Relaxed point defects in SrCe2O4 (P63/mmc)

Each is one defect in a periodic cell, named by the atoms that it adds and removes. Nearby atoms may have rearranged, and its site needn't be the most stable one. Unless it was free, the lattice is the bulk crystal's, which may come from another functional.

One Sr vacancy (Ce28O56Sr13, net moment 0.8 μB), relaxed in r2SCAN:
97
Lattice="-7.5742 -6.5595 0 9.4678 -3.2797 0 0 0 18.4049" pbc="T T T"
O -1.902 -7.667 0.846
O -3.805 -4.381 0.834
O 0.015 -4.386 0.834
O 3.78 -4.36 0.846
O 7.577 -4.355 0.834
O 1.909 -1.095 0.846
O 1.893 -7.654 0.957
Ce -0.009 -8.747 1.633
Ce -5.677 -5.475 1.633
Ce -1.884 -5.464 1.565
Ce 1.898 -5.46 1.634
Ce 5.678 -5.477 1.565
Ce -0.007 -2.181 1.565
Ce 3.787 -2.188 1.579
O -0.265 -6.414 2.983
O 4.046 -6.405 2.983
O -1.894 -3.281 3.043
O 0.005 -0.303 2.983
O -3.833 -6.552 3.056
O 1.909 -3.325 3.056
O 5.711 -3.246 3.056
Sr -1.867 -7.605 4.601
Sr -0.018 -4.437 4.601
Sr 3.815 -4.422 4.601
Sr 7.637 -4.358 4.601
Sr -3.833 -4.328 4.601
Sr 1.838 -1.095 4.601
O -3.833 -6.552 6.147
O 1.909 -3.325 6.147
O 5.711 -3.246 6.147
O -0.265 -6.414 6.22
O 4.046 -6.405 6.22
O -1.894 -3.281 6.16
O 0.005 -0.303 6.219
Ce -0.009 -8.747 7.569
Ce -5.677 -5.475 7.569
Ce -1.884 -5.464 7.638
Ce 1.898 -5.46 7.569
Ce 5.678 -5.477 7.638
Ce -0.007 -2.181 7.637
Ce 3.787 -2.188 7.623
O 1.893 -7.654 8.245
O -1.902 -7.667 8.356
O -3.805 -4.381 8.368
O 0.015 -4.386 8.368
O 3.78 -4.36 8.356
O 7.577 -4.355 8.368
O 1.909 -1.095 8.356
O 0.01 -8.733 10.064
O -5.698 -5.465 10.064
O -1.893 -5.47 10.114
O 1.9 -5.484 10.064
O 5.678 -5.467 10.114
O 0.002 -2.185 10.114
O 3.787 -2.188 10.104
Ce -1.886 -7.662 10.784
Ce 1.893 -7.654 10.759
Ce -3.798 -4.38 10.785
Ce 0.01 -4.38 10.785
Ce 3.776 -4.376 10.784
Ce 7.574 -4.362 10.785
Ce 1.897 -1.084 10.784
O 1.891 -9.827 12.279
O -3.804 -6.556 12.28
O 0.013 -6.565 12.279
O 3.776 -6.57 12.279
O -1.894 -3.281 12.289
O 1.898 -3.298 12.28
O 5.693 -3.268 12.28
Sr 0.007 -8.741 13.804
Sr -5.69 -5.465 13.804
Sr -1.896 -5.462 13.804
Sr 1.896 -5.477 13.804
Sr 5.686 -5.468 13.804
Sr -0.003 -2.192 13.804
Sr 3.787 -2.188 13.804
O 1.891 -9.827 15.328
O -3.804 -6.556 15.327
O 0.013 -6.565 15.328
O 3.776 -6.57 15.328
O -1.894 -3.281 15.319
O 1.898 -3.298 15.327
O 5.693 -3.268 15.327
Ce -1.886 -7.662 16.823
Ce 1.893 -7.654 16.849
Ce -3.798 -4.38 16.822
Ce 0.01 -4.38 16.822
Ce 3.776 -4.376 16.824
Ce 7.574 -4.362 16.822
Ce 1.897 -1.084 16.824
O 0.01 -8.733 17.543
O -5.698 -5.465 17.543
O -1.893 -5.47 17.493
O 1.9 -5.484 17.543
O 5.678 -5.467 17.493
O 0.002 -2.185 17.493
O 3.787 -2.188 17.503
